Relaxed surfaces of Sc2CF (I41/amd)

Miller indices refer to the conventional cell with roughly a = 4.6 Å, c = 9.6 Å. A slab's termination, or an adsorbate's site, needn't be the most stable one. Unless it was free, the lattice is the bulk crystal's, which may come from another functional.

A (101) slab with F4Sc2 beyond the crystal's formula (C12F16Sc26), relaxed in PBEsol:
54
Lattice="5.7608 0 0 -2.1405 8.3855 0 0 0 28.4373" pbc="T T F"
Sc 4.234 1.899 7.622
F -0.328 3.576 7.641
F 1.743 8.257 7.635
F 0.488 0.968 8.626
Sc 1.581 3.114 8.662
F 2.502 5.185 8.707
Sc 3.361 7.212 8.772
Sc 2.672 0.054 9.561
C 3.445 2.242 9.556
Sc 4.512 4.302 9.566
C -0.572 6.471 9.667
Sc 1.29 5.658 10.528
Sc 5.281 1.456 10.577
C 0.583 3.488 10.58
C 2.361 7.678 10.616
F 1.602 0.552 11.65
Sc 2.4 2.697 11.569
F 3.417 4.744 11.64
Sc -1.566 6.889 11.617
F 4.496 1.789 12.709
Sc -0.219 3.832 12.727
F 0.532 5.989 12.668
Sc 1.571 8.021 12.753
C 1.614 3.036 13.693
C 3.405 7.232 13.714
Sc 0.842 0.882 13.782
Sc 2.651 5.071 13.775
C 2.667 0.09 14.745
Sc 3.439 2.244 14.655
C 4.496 4.28 14.723
Sc -0.511 6.441 14.663
F -0.215 1.337 15.728
Sc 0.569 3.491 15.684
Sc 2.359 7.68 15.71
F 1.609 5.523 15.769
F 2.679 2.574 16.788
Sc 3.706 4.623 16.82
F -1.276 6.768 16.797
Sc 1.881 0.429 16.869
C -0.221 3.834 17.822
Sc 4.761 1.67 17.861
Sc 0.851 5.854 17.909
C 1.557 8.024 17.857
C 2.712 5.04 18.77
C 0.836 0.884 18.881
Sc 1.609 3.072 18.876
Sc 3.389 7.21 18.871
Sc 4.54 4.3 19.665
F -0.362 6.327 19.731
Sc 2.7 0.012 19.776
F 3.793 2.158 19.812
Sc 0.047 1.227 20.815
F 0.398 3.254 20.802
F 2.469 7.935 20.797

A (101) slab with F2Sc2 beyond the crystal's formula (C12F14Sc26), relaxed in PBEsol:
52
Lattice="5.7608 0 0 -2.1405 8.3855 0 0 0 28.4373" pbc="T T F"
F -0.316 3.619 7.624
F 1.811 8.199 7.578
Sc 4.466 1.8 7.728
Sc 1.562 3.096 8.695
F 2.515 5.157 8.701
Sc 3.382 7.215 8.745
Sc 2.682 0.052 9.496
C 3.446 2.251 9.537
Sc 4.521 4.291 9.578
C -0.55 6.467 9.675
Sc 1.307 5.656 10.528
Sc 5.311 1.441 10.573
C 0.58 3.502 10.605
C 2.369 7.668 10.613
Sc 2.398 2.683 11.564
F 3.441 4.733 11.642
Sc -1.561 6.902 11.603
F 1.622 0.545 11.696
F 4.483 1.791 12.702
Sc -0.213 3.83 12.731
F 0.529 5.992 12.674
Sc 1.569 8.02 12.744
C 1.615 3.036 13.695
C 3.411 7.229 13.71
Sc 0.842 0.883 13.782
Sc 2.652 5.07 13.77
C 2.666 0.09 14.743
Sc 3.439 2.243 14.655
C 4.49 4.282 14.727
Sc -0.512 6.442 14.667
F -0.202 1.335 15.736
Sc 0.572 3.491 15.693
Sc 2.354 7.681 15.706
F 1.612 5.519 15.764
F 2.659 2.581 16.742
Sc 3.701 4.61 16.835
F -1.3 6.779 16.796
Sc 1.883 0.443 16.873
C -0.229 3.844 17.824
C 1.561 8.01 17.832
Sc 4.731 1.685 17.864
Sc 0.834 5.856 17.909
C 2.691 5.045 18.762
C 0.835 0.875 18.901
Sc 1.599 3.074 18.941
Sc 3.38 7.22 18.859
Sc 2.719 0.03 19.742
Sc 4.519 4.297 19.692
F -0.375 6.354 19.736
Sc -0.185 1.326 20.71
F 2.456 7.892 20.813
F 0.329 3.312 20.859

A (101) slab with F2 beyond the crystal's formula (C6F8Sc12), relaxed in PBEsol:
26
Lattice="4.5668 0 0 -2.2834 5.2889 0 0 0 28.2876" pbc="T T F"
F -1.142 3.748 7.635
F 3.425 0.348 8.644
Sc 1.142 0.284 8.667
Sc 3.425 2.559 9.278
C 1.142 2.249 9.613
Sc 1.142 4.264 10.45
C -1.142 4.455 10.5
Sc 1.142 1.135 11.538
F 3.425 1.233 11.616
F 1.142 3.418 12.563
Sc -1.142 3.553 12.665
C 1.142 0.26 13.624
Sc 3.425 0.423 13.709
Sc 1.142 2.269 14.579
C 3.425 2.431 14.663
Sc -1.142 4.427 15.623
F 1.142 4.562 15.725
F 1.142 1.458 16.671
Sc 3.425 1.557 16.75
C -1.142 3.526 17.787
Sc 1.142 3.716 17.838
C 3.425 0.442 18.675
Sc 1.142 0.132 19.009
F 1.142 2.343 19.643
Sc 3.425 2.407 19.621
F -1.142 4.232 20.653

A (101) slab with C2Sc4 beyond the crystal's formula (C6F4Sc12), relaxed in PBEsol:
22
Lattice="4.5668 0 0 -2.2834 5.2889 0 0 0 26.228" pbc="T T F"
F 3.425 0.356 7.527
Sc 1.142 0.362 7.67
C 1.142 2.243 8.566
Sc 3.425 2.355 8.63
Sc 1.142 4.297 9.403
C -1.142 4.456 9.424
Sc 1.142 1.185 10.549
F 1.142 3.439 11.587
Sc -1.142 3.554 11.613
C 1.142 0.25 12.61
Sc 3.425 0.422 12.63
Sc 1.142 2.269 13.598
C 3.425 2.441 13.618
Sc -1.142 4.427 14.615
F 1.142 4.542 14.641
Sc 3.425 1.506 15.679
C -1.142 3.524 16.804
Sc 1.142 3.683 16.825
Sc 1.142 0.337 17.598
C 3.425 0.448 17.662
Sc 3.425 2.329 18.558
F 1.142 2.336 18.701

A (101) slab with C2Sc4 beyond the crystal's formula (C12F10Sc24), relaxed in PBEsol:
46
Lattice="5.7608 0 0 -2.1405 8.3855 0 0 0 26.228" pbc="T T F"
F 0.777 0.907 7.521
F 2.569 5.11 7.584
Sc 1.679 3.003 7.671
Sc 3.498 7.194 7.658
Sc 2.614 0.119 8.618
C 3.412 2.263 8.573
Sc 4.449 4.294 8.611
C -0.539 6.448 8.563
Sc 5.303 1.432 9.393
Sc 1.318 5.658 9.379
C 2.409 7.656 9.435
C 0.585 3.489 9.45
Sc 2.414 2.628 10.548
Sc -1.507 6.931 10.538
F 3.509 4.704 10.574
F 4.494 1.82 11.584
Sc -0.218 3.817 11.636
F 0.541 5.956 11.573
Sc 1.567 8.038 11.608
Sc 0.837 0.889 12.631
C 1.595 3.054 12.607
C 3.403 7.224 12.61
Sc 2.647 5.068 12.676
C 2.686 0.072 13.621
Sc 3.444 2.237 13.597
C 4.499 4.288 13.618
Sc -0.506 6.443 13.552
F -0.213 1.306 14.644
Sc 0.574 3.473 14.62
Sc 2.359 7.694 14.592
F 1.6 5.555 14.655
Sc 1.867 0.498 15.68
Sc 3.648 4.58 15.69
F -1.368 6.807 15.654
Sc 4.739 1.694 16.835
C -0.268 3.856 16.793
Sc 0.823 5.853 16.849
C 1.556 8.022 16.778
Sc 1.667 3.007 17.61
Sc 3.453 7.218 17.617
C 0.869 0.863 17.655
C 2.68 5.064 17.665
Sc 2.602 0.123 18.557
Sc 4.404 4.317 18.57
F -0.428 6.402 18.644
F 3.504 2.219 18.707

A (101) slab with Sc2 beyond the crystal's formula (C6F6Sc14), relaxed in PBEsol:
26
Lattice="4.5668 0 0 -2.2834 5.2889 0 0 0 28.4373" pbc="T T F"
F -1.142 3.516 7.554
Sc 1.142 3.269 7.677
Sc 1.142 0.159 8.681
C 1.142 2.242 9.507
Sc 3.425 2.393 9.588
Sc 1.142 4.279 10.514
C -1.142 4.409 10.639
Sc 1.142 1.122 11.547
F 3.425 1.319 11.711
F 1.142 3.382 12.699
Sc -1.142 3.568 12.738
C 1.142 0.278 13.706
Sc 3.425 0.433 13.758
Sc 1.142 2.259 14.679
C 3.425 2.413 14.731
Sc -1.142 4.412 15.699
F 1.142 4.598 15.738
F 1.142 1.372 16.726
Sc 3.425 1.57 16.89
C -1.142 3.571 17.798
Sc 1.142 3.701 17.924
Sc 1.142 0.299 18.849
C 3.425 0.449 18.93
Sc 3.425 2.532 19.756
Sc 1.142 4.712 20.76
F -1.142 4.464 20.883
